Relaxed structures from a DFT study of S on Ru's site at the prismatic ⟨a⟩ edge dislocation in Ru (P63/mmc)

They can include metastable forms and reference structures, such as a clean host or a free molecule. Learned potentials proposed many of the starting structures, and made any amorphous part.

The defect in the dipole's cell (Ru647S), relaxed in PBEsol with the first 426 atoms held:
648
Lattice="36.5623 0 0 1.2785 27.9945 0 0 0 8.4954" pbc="T T T"
Ru 33.139 1.44 0.001
Ru 16.396 1.511 0.001
Ru 13.59 1.647 0.001
Ru 35.95 1.571 0.001
Ru 2.203 1.706 0.001
Ru 5.069 1.844 0.001
Ru 10.767 1.772 0.001
Ru 7.897 1.909 0.001
Ru 17.89 3.741 0.001
Ru 31.65 3.666 0.001
Ru 34.426 3.784 0.001
Ru 0.657 3.914 0.001
Ru 15.121 3.865 0.001
Ru 12.313 3.998 0.001
Ru 3.474 4.056 0.001
Ru 9.509 4.143 0.001
Ru 6.395 4.243 0.001
Ru 22.066 5.915 0.001
Ru 24.777 5.869 0.001
Ru 27.488 5.876 0.001
Ru 30.207 5.932 0.001
Ru 19.352 6 0.001
Ru 32.933 6.026 0.001
Ru 16.627 6.112 0.001
Ru 35.669 6.143 0.001
Ru 13.882 6.231 0.001
Ru 1.887 6.271 0.001
Ru 4.671 6.44 0
Ru 8.126 6.424 0.002
Ru 11.076 6.373 0.001
Ru 23.445 8.224 0.001
Ru 26.122 8.202 0.002
Ru 28.802 8.229 0.001
Ru 20.774 8.295 0.001
Ru 31.477 8.304 0.001
Ru 18.115 8.397 0.001
Ru 34.137 8.417 0.001
Ru 15.479 8.521 0.001
Ru 36.764 8.554 0.001
Ru 2.775 8.739 0.001
Ru 12.884 8.674 0.001
Ru 5.314 8.927 0
Ru 10.343 8.872 0.001
Ru 7.816 8.973 0
Ru 24.787 10.545 0.002
Ru 27.44 10.544 0.001
Ru 22.142 10.601 0.001
Ru 30.089 10.6 0.002
Ru 19.509 10.702 0.001
Ru 32.725 10.705 0.001
Ru 16.89 10.828 0.001
Ru 35.343 10.842 0.001
Ru 1.378 11.002 0.001
Ru 14.286 10.968 0.001
Ru 11.699 11.111 0
Ru 3.963 11.15 0
Ru 9.12 11.232 0
Ru 6.54 11.268 0
Ru 31.356 13.002 0.001
Ru 18.256 13.143 0.001
Ru 33.964 13.14 0.001
Ru 15.657 13.281 0.001
Ru 36.562 13.297 0.001
Ru 2.6 13.446 0.001
Ru 13.059 13.422 0.001
Ru 10.453 13.534 0
Ru 5.211 13.555 0
Ru 7.834 13.588 0
Ru 17.01 15.596 0.001
Ru 35.2 15.591 0.001
Ru 1.245 15.732 0.001
Ru 14.404 15.726 0.001
Ru 3.868 15.844 0.001
Ru 11.784 15.834 0.001
Ru 6.508 15.903 0
Ru 9.151 15.898 0
Ru 15.769 18.034 0.001
Ru 36.43 18.025 0.001
Ru 2.503 18.141 0.001
Ru 13.133 18.141 0.001
Ru 5.159 18.216 0.001
Ru 7.822 18.243 0
Ru 10.483 18.217 0.001
Ru 1.092 20.422 0.001
Ru 14.523 20.439 0.001
Ru 3.776 20.514 0.001
Ru 11.845 20.524 0.001
Ru 6.469 20.566 0.001
Ru 9.158 20.57 0.001
Ru 2.343 22.786 0.001
Ru 13.249 22.813 0.001
Ru 5.077 22.868 0.001
Ru 7.804 22.904 0.001
Ru 10.526 22.884 0.001
Ru 37.432 25.022 0.001
Ru 3.651 25.136 0.001
Ru 14.694 25.067 0.001
Ru 6.417 25.216 0.001
Ru 9.171 25.229 0.001
Ru 11.925 25.176 0.001
Ru 35.924 27.229 0.001
Ru 16.175 27.292 0.001
Ru 2.173 27.36 0.001
Ru 13.38 27.418 0.001
Ru 4.981 27.483 0.001
Ru 10.567 27.534 0.001
Ru 7.786 27.562 0.001
Ru 14.957 0.839 2.125
Ru 34.579 0.771 2.125
Ru 0.827 0.902 2.125
Ru 3.659 1.037 2.125
Ru 12.157 0.965 2.125
Ru 6.496 1.134 2.125
Ru 9.307 1.102 2.125
Ru 16.472 3.05 2.125
Ru 33.07 2.978 2.125
Ru 35.86 3.106 2.125
Ru 2.108 3.243 2.125
Ru 13.678 3.187 2.125
Ru 10.872 3.315 2.124
Ru 4.968 3.399 2.125
Ru 7.934 3.515 2.124
Ru 23.413 5.112 2.125
Ru 26.134 5.093 2.125
Ru 28.861 5.13 2.125
Ru 20.689 5.183 2.125
Ru 31.595 5.213 2.125
Ru 17.957 5.288 2.125
Ru 34.339 5.323 2.125
Ru 0.541 5.446 2.125
Ru 15.217 5.404 2.125
Ru 12.43 5.527 2.125
Ru 3.346 5.568 2.125
Ru 6.318 5.638 2.125
Ru 9.603 5.611 2.124
Ru 24.779 7.427 2.125
Ru 27.469 7.432 2.125
Ru 22.092 7.472 2.125
Ru 30.161 7.484 2.125
Ru 19.414 7.556 2.125
Ru 32.845 7.577 2.125
Ru 16.748 7.666 2.125
Ru 35.508 7.695 2.125
Ru 1.57 7.84 2.125
Ru 14.112 7.795 2.125
Ru 4.108 8.04 2.125
Ru 6.596 8.019 2.122
Ru 11.534 7.96 2.124
Ru 9.025 8.075 2.125
Ru 23.453 9.779 2.125
Ru 26.115 9.755 2.125
Ru 28.778 9.782 2.125
Ru 20.803 9.855 2.125
Ru 31.433 9.858 2.125
Ru 18.169 9.961 2.125
Ru 34.069 9.974 2.125
Ru 15.552 10.085 2.125
Ru 36.681 10.11 2.125
Ru 12.957 10.219 2.124
Ru 2.706 10.267 2.124
Ru 5.28 10.43 2.124
Ru 10.38 10.374 2.124
Ru 7.823 10.495 2.124
Ru 22.152 12.162 2.125
Ru 30.068 12.155 2.125
Ru 19.533 12.269 2.125
Ru 32.691 12.267 2.125
Ru 16.926 12.399 2.125
Ru 35.298 12.409 2.125
Ru 14.328 12.541 2.125
Ru 1.331 12.571 2.125
Ru 3.927 12.704 2.124
Ru 11.735 12.678 2.124
Ru 6.529 12.803 2.124
Ru 9.135 12.777 2.124
Ru 18.28 14.714 2.125
Ru 33.936 14.703 2.125
Ru 15.679 14.852 2.125
Ru 36.534 14.86 2.125
Ru 2.579 14.997 2.124
Ru 13.073 14.981 2.124
Ru 5.198 15.096 2.124
Ru 7.83 15.126 2.124
Ru 10.457 15.081 2.124
Ru 1.212 17.295 2.125
Ru 14.427 17.294 2.125
Ru 3.847 17.399 2.124
Ru 11.796 17.395 2.124
Ru 6.497 17.454 2.124
Ru 9.149 17.451 2.124
Ru 36.362 19.583 2.125
Ru 2.46 19.695 2.125
Ru 13.163 19.7 2.124
Ru 5.136 19.769 2.124
Ru 7.815 19.795 2.124
Ru 10.493 19.772 2.124
Ru 1.005 21.973 2.125
Ru 14.585 21.995 2.125
Ru 3.73 22.066 2.125
Ru 6.45 22.121 2.124
Ru 9.16 22.127 2.124
Ru 11.872 22.081 2.124
Ru 2.289 24.333 2.125
Ru 5.052 24.422 2.124
Ru 10.537 24.442 2.125
Ru 13.284 24.367 2.125
Ru 7.796 24.463 2.124
Ru 14.748 26.611 2.125
Ru 37.363 26.559 2.125
Ru 3.606 26.682 2.125
Ru 11.949 26.733 2.125
Ru 6.4 26.777 2.125
Ru 9.174 26.795 2.124
Ru 33.139 1.44 4.249
Ru 16.396 1.511 4.249
Ru 13.59 1.647 4.249
Ru 35.95 1.571 4.249
Ru 2.203 1.706 4.249
Ru 5.069 1.844 4.248
Ru 10.767 1.772 4.249
Ru 7.897 1.909 4.248
Ru 17.89 3.741 4.249
Ru 31.65 3.666 4.249
Ru 34.426 3.784 4.249
Ru 0.657 3.914 4.249
Ru 15.121 3.864 4.249
Ru 12.313 3.998 4.249
Ru 3.474 4.056 4.248
Ru 9.509 4.143 4.249
Ru 6.395 4.243 4.249
Ru 22.066 5.915 4.249
Ru 24.777 5.869 4.249
Ru 27.488 5.876 4.249
Ru 30.207 5.932 4.249
Ru 19.352 6 4.249
Ru 32.933 6.026 4.249
Ru 16.627 6.112 4.249
Ru 35.669 6.143 4.249
Ru 13.882 6.231 4.248
Ru 1.887 6.271 4.248
Ru 4.671 6.439 4.248
Ru 8.126 6.424 4.25
Ru 11.076 6.373 4.249
Ru 23.445 8.224 4.249
Ru 26.122 8.202 4.249
Ru 28.802 8.229 4.249
Ru 20.774 8.295 4.249
Ru 31.477 8.304 4.249
Ru 18.115 8.397 4.249
Ru 34.137 8.417 4.249
Ru 15.479 8.521 4.249
Ru 36.764 8.554 4.249
Ru 2.775 8.739 4.248
Ru 12.884 8.674 4.248
Ru 5.314 8.927 4.248
Ru 10.343 8.872 4.249
Ru 7.816 8.973 4.247
Ru 24.787 10.545 4.249
Ru 27.44 10.544 4.249
Ru 22.142 10.601 4.249
Ru 30.089 10.6 4.249
Ru 19.509 10.702 4.249
Ru 32.725 10.705 4.249
Ru 16.89 10.828 4.249
Ru 35.343 10.842 4.249
Ru 1.378 11.002 4.248
Ru 14.286 10.968 4.249
Ru 11.699 11.111 4.248
Ru 3.963 11.15 4.248
Ru 9.12 11.232 4.248
Ru 6.54 11.268 4.248
Ru 31.356 13.002 4.249
Ru 18.256 13.143 4.249
Ru 33.964 13.14 4.249
Ru 15.657 13.281 4.249
Ru 36.562 13.297 4.249
Ru 2.6 13.446 4.248
Ru 13.059 13.422 4.248
Ru 10.453 13.534 4.248
Ru 5.211 13.555 4.248
Ru 7.834 13.588 4.248
Ru 17.01 15.596 4.249
Ru 35.2 15.591 4.249
Ru 1.245 15.732 4.248
Ru 14.404 15.726 4.248
Ru 3.868 15.844 4.248
Ru 11.784 15.834 4.248
Ru 6.508 15.903 4.248
Ru 9.151 15.898 4.248
Ru 15.769 18.034 4.249
Ru 36.43 18.025 4.249
Ru 2.503 18.141 4.248
Ru 13.133 18.141 4.248
Ru 5.159 18.216 4.248
Ru 7.822 18.243 4.248
Ru 10.483 18.217 4.248
Ru 1.092 20.422 4.249
Ru 14.523 20.439 4.248
Ru 3.776 20.514 4.248
Ru 11.845 20.524 4.248
Ru 6.469 20.566 4.248
Ru 9.158 20.57 4.248
Ru 2.343 22.786 4.249
Ru 13.249 22.813 4.248
Ru 5.077 22.868 4.248
Ru 7.804 22.904 4.248
Ru 10.526 22.884 4.248
Ru 37.432 25.022 4.249
Ru 3.651 25.136 4.249
Ru 14.694 25.067 4.249
Ru 6.417 25.216 4.248
Ru 9.171 25.229 4.248
Ru 11.925 25.176 4.248
Ru 35.924 27.229 4.249
Ru 16.175 27.292 4.249
Ru 2.173 27.36 4.249
Ru 13.38 27.418 4.249
Ru 4.981 27.483 4.249
Ru 10.567 27.534 4.248
Ru 7.786 27.562 4.248
Ru 14.957 0.839 6.372
Ru 34.579 0.771 6.373
Ru 0.827 0.902 6.372
Ru 3.659 1.037 6.372
Ru 12.157 0.965 6.373
Ru 6.496 1.134 6.372
Ru 9.307 1.102 6.372
Ru 16.472 3.05 6.373
Ru 33.07 2.978 6.373
Ru 35.86 3.106 6.372
Ru 2.108 3.243 6.372
Ru 13.678 3.187 6.373
Ru 10.872 3.315 6.372
Ru 4.968 3.399 6.372
Ru 7.934 3.515 6.372
Ru 23.413 5.112 6.373
Ru 26.134 5.093 6.373
Ru 28.861 5.13 6.373
Ru 20.689 5.183 6.373
Ru 31.595 5.213 6.373
Ru 17.957 5.288 6.373
Ru 34.339 5.323 6.372
Ru 0.541 5.446 6.372
Ru 15.217 5.404 6.373
Ru 12.43 5.527 6.373
Ru 3.346 5.568 6.373
Ru 6.318 5.638 6.373
Ru 9.602 5.611 6.372
Ru 24.779 7.427 6.373
Ru 27.469 7.432 6.373
Ru 22.092 7.472 6.373
Ru 30.161 7.484 6.373
Ru 19.414 7.556 6.373
Ru 32.845 7.577 6.372
Ru 16.748 7.666 6.373
Ru 35.508 7.695 6.373
Ru 1.57 7.84 6.373
Ru 14.112 7.795 6.372
Ru 4.108 8.04 6.372
Ru 6.596 8.019 6.37
Ru 11.534 7.96 6.372
Ru 9.025 8.075 6.372
Ru 23.453 9.779 6.373
Ru 26.115 9.755 6.373
Ru 28.778 9.782 6.373
Ru 20.803 9.855 6.373
Ru 31.433 9.858 6.373
Ru 18.169 9.961 6.373
Ru 34.069 9.974 6.373
Ru 15.552 10.085 6.372
Ru 36.681 10.11 6.372
Ru 12.957 10.219 6.372
Ru 2.706 10.267 6.372
Ru 5.28 10.43 6.371
Ru 10.38 10.374 6.372
Ru 7.823 10.495 6.371
Ru 22.152 12.162 6.373
Ru 30.068 12.155 6.373
Ru 19.533 12.269 6.373
Ru 32.691 12.267 6.373
Ru 16.926 12.399 6.372
Ru 35.298 12.409 6.372
Ru 14.328 12.541 6.372
Ru 1.331 12.571 6.372
Ru 3.927 12.704 6.372
Ru 11.735 12.678 6.372
Ru 6.529 12.803 6.371
Ru 9.135 12.777 6.371
Ru 18.28 14.714 6.372
Ru 33.936 14.703 6.373
Ru 15.679 14.852 6.372
Ru 36.534 14.86 6.372
Ru 2.579 14.997 6.372
Ru 13.073 14.981 6.372
Ru 5.198 15.096 6.371
Ru 7.83 15.126 6.372
Ru 10.457 15.081 6.371
Ru 1.212 17.295 6.372
Ru 14.427 17.294 6.372
Ru 3.847 17.399 6.372
Ru 11.796 17.395 6.372
Ru 6.497 17.454 6.372
Ru 9.149 17.451 6.372
Ru 36.362 19.583 6.372
Ru 2.46 19.695 6.372
Ru 13.163 19.7 6.372
Ru 5.136 19.769 6.372
Ru 7.815 19.795 6.372
Ru 10.493 19.772 6.372
Ru 1.005 21.973 6.372
Ru 14.585 21.995 6.372
Ru 3.73 22.066 6.372
Ru 6.45 22.121 6.372
Ru 9.16 22.127 6.372
Ru 11.872 22.081 6.372
Ru 2.289 24.333 6.372
Ru 5.052 24.422 6.372
Ru 10.537 24.442 6.372
Ru 13.284 24.367 6.372
Ru 7.796 24.463 6.372
Ru 14.748 26.611 6.372
Ru 37.363 26.559 6.372
Ru 3.606 26.682 6.372
Ru 11.949 26.733 6.372
Ru 6.4 26.777 6.372
Ru 9.174 26.795 6.372
Ru 21.998 1.247 0.006
Ru 24.768 1.188 0.007
Ru 27.538 1.212 0.006
Ru 30.336 1.319 0.003
Ru 19.196 1.38 0.003
Ru 23.403 3.547 0.003
Ru 26.141 3.529 0.003
Ru 20.658 3.624 0.002
Ru 28.885 3.574 0.003
Ru 19.607 15.449 -0.001
Ru 18.379 17.906 -0.001
Ru 33.817 17.887 -0.001
Ru 22.366 20.016 0
Ru 24.877 19.979 0.032
Ru 27.333 20.002 0.021
Ru 19.809 20.196 0.006
Ru 32.37 20.165 0.002
Ru 17.18 20.328 0.001
Ru 34.996 20.303 0.001
Ru 24.273 22.315 0.048
Ru 30.65 22.43 0.011
Ru 21.469 22.466 0.016
Ru 18.705 22.59 0.005
Ru 33.428 22.555 0.005
Ru 15.975 22.709 0.002
Ru 36.171 22.677 0.002
Ru 26.042 24.395 0.018
Ru 29.023 24.618 0.022
Ru 23.051 24.669 0.017
Ru 20.253 24.809 0.008
Ru 31.854 24.762 0.007
Ru 17.461 24.947 0.004
Ru 34.655 24.899 0.004
Ru 27.443 26.839 0.014
Ru 24.647 26.859 0.015
Ru 21.793 27.016 0.003
Ru 30.291 26.963 0.006
Ru 33.122 27.102 0.004
Ru 18.978 27.158 0.005
Ru 27.79 22.288 0.055
Ru 23.38 0.441 2.133
Ru 26.152 0.42 2.133
Ru 28.964 0.517 2.129
Ru 20.564 0.569 2.13
Ru 31.768 0.643 2.127
Ru 17.766 0.704 2.127
Ru 22.018 2.811 2.128
Ru 24.769 2.759 2.129
Ru 27.52 2.776 2.128
Ru 19.249 2.924 2.127
Ru 30.288 2.864 2.126
Ru 24.786 12.1 2.122
Ru 27.43 12.098 2.122
Ru 26.101 14.415 2.12
Ru 28.725 14.449 2.119
Ru 23.483 14.462 2.119
Ru 20.875 14.568 2.122
Ru 31.335 14.554 2.122
Ru 27.389 16.742 2.109
Ru 24.812 16.764 2.11
Ru 29.97 16.85 2.119
Ru 22.23 16.875 2.118
Ru 19.642 17.019 2.124
Ru 32.559 16.995 2.123
Ru 17.043 17.165 2.125
Ru 35.156 17.157 2.124
Ru 26.109 19.014 2.077
Ru 23.569 19.107 2.094
Ru 28.628 19.066 2.093
Ru 21.032 19.312 2.126
Ru 31.162 19.273 2.125
Ru 33.738 19.444 2.125
Ru 18.444 19.469 2.126
Ru 15.817 19.596 2.125
Ru 29.388 21.532 2.136
Ru 22.789 21.595 2.133
Ru 32.092 21.733 2.128
Ru 20.033 21.762 2.129
Ru 17.297 21.881 2.126
Ru 34.851 21.854 2.126
Ru 27.63 23.742 2.147
Ru 24.403 23.824 2.141
Ru 21.617 23.997 2.135
Ru 30.486 23.953 2.134
Ru 18.808 24.132 2.128
Ru 33.305 24.089 2.127
Ru 36.082 24.216 2.126
Ru 16.045 24.255 2.126
Ru 26.052 26.04 2.133
Ru 23.177 26.208 2.135
Ru 28.886 26.153 2.135
Ru 20.347 26.348 2.131
Ru 31.753 26.298 2.131
Ru 34.559 26.433 2.127
Ru 17.542 26.486 2.127
Ru 25.833 21.586 2.198
Ru 24.879 19.889 4.141
Ru 27.338 19.918 4.125
Ru 23.479 12.919 4.247
Ru 26.107 12.875 4.245
Ru 28.737 12.91 4.247
Ru 20.863 13.013 4.249
Ru 24.8 15.225 4.243
Ru 27.405 15.209 4.242
Ru 22.198 15.314 4.244
Ru 30.009 15.297 4.244
Ru 19.607 15.449 4.247
Ru 32.603 15.43 4.247
Ru 26.102 17.531 4.247
Ru 23.547 17.614 4.24
Ru 28.651 17.585 4.239
Ru 31.229 17.738 4.245
Ru 20.97 17.767 4.245
Ru 18.379 17.906 4.249
Ru 33.817 17.887 4.248
Ru 22.384 20.032 4.24
Ru 19.807 20.198 4.246
Ru 32.374 20.164 4.248
Ru 34.995 20.303 4.25
Ru 15.974 22.709 4.25
Ru 36.171 22.677 4.25
Ru 21.997 1.249 4.253
Ru 24.768 1.188 4.256
Ru 27.54 1.213 4.253
Ru 30.336 1.319 4.252
Ru 19.196 1.38 4.253
Ru 23.403 3.547 4.252
Ru 26.141 3.529 4.252
Ru 20.658 3.624 4.251
Ru 28.885 3.574 4.251
Ru 29.825 19.973 4.251
Ru 17.181 20.327 4.25
Ru 24.258 22.346 4.272
Ru 27.793 22.318 4.266
Ru 30.656 22.433 4.253
Ru 21.462 22.465 4.252
Ru 18.705 22.591 4.251
Ru 33.427 22.556 4.251
Ru 26.039 24.429 4.25
Ru 29.015 24.616 4.257
Ru 23.061 24.667 4.263
Ru 20.25 24.81 4.255
Ru 31.857 24.763 4.254
Ru 17.462 24.946 4.25
Ru 34.654 24.898 4.25
Ru 27.441 26.838 4.26
Ru 24.649 26.857 4.259
Ru 21.787 27.019 4.26
Ru 30.296 26.966 4.256
Ru 33.121 27.103 4.251
Ru 18.979 27.159 4.251
S 26.024 21.647 5.654
Ru 23.377 0.438 6.38
Ru 26.156 0.418 6.38
Ru 28.961 0.515 6.377
Ru 20.569 0.566 6.377
Ru 31.768 0.642 6.375
Ru 17.766 0.702 6.375
Ru 22.019 2.809 6.376
Ru 24.769 2.757 6.376
Ru 27.52 2.775 6.376
Ru 19.249 2.925 6.375
Ru 30.288 2.864 6.375
Ru 24.787 12.103 6.37
Ru 27.429 12.101 6.37
Ru 26.101 14.419 6.364
Ru 23.487 14.473 6.366
Ru 28.719 14.461 6.367
Ru 20.878 14.572 6.37
Ru 31.332 14.558 6.37
Ru 24.811 16.787 6.361
Ru 27.385 16.768 6.359
Ru 22.232 16.89 6.364
Ru 29.966 16.865 6.363
Ru 19.642 17.018 6.37
Ru 32.557 16.996 6.37
Ru 17.043 17.165 6.372
Ru 35.156 17.157 6.372
Ru 23.587 19.129 6.369
Ru 28.596 19.098 6.366
Ru 26.095 19.245 6.354
Ru 21.041 19.321 6.366
Ru 31.151 19.278 6.367
Ru 33.734 19.445 6.373
Ru 18.449 19.471 6.373
Ru 15.819 19.596 6.372
Ru 29.425 21.539 6.388
Ru 22.697 21.574 6.39
Ru 32.101 21.737 6.376
Ru 20.032 21.768 6.376
Ru 17.294 21.882 6.374
Ru 34.851 21.855 6.374
Ru 24.44 23.8 6.416
Ru 27.64 23.758 6.415
Ru 21.612 23.992 6.38
Ru 30.488 23.953 6.38
Ru 18.808 24.131 6.377
Ru 33.307 24.09 6.377
Ru 36.081 24.216 6.373
Ru 16.045 24.255 6.374
Ru 26.047 26.033 6.392
Ru 28.879 26.134 6.383
Ru 23.201 26.176 6.383
Ru 20.34 26.347 6.377
Ru 31.756 26.299 6.377
Ru 34.559 26.433 6.375
Ru 17.543 26.486 6.374
Ru 23.479 12.919 8.492
Ru 26.107 12.875 8.492
Ru 28.738 12.91 8.492
Ru 20.864 13.013 8.494
Ru 24.802 15.228 8.485
Ru 27.402 15.213 8.484
Ru 22.199 15.319 8.491
Ru 30.008 15.302 8.491
Ru 32.603 15.43 8.494
Ru 26.103 17.529 8.464
Ru 23.549 17.61 8.479
Ru 28.651 17.574 8.478
Ru 31.231 17.736 8.492
Ru 20.968 17.768 8.492
Ru 29.835 19.957 8.487
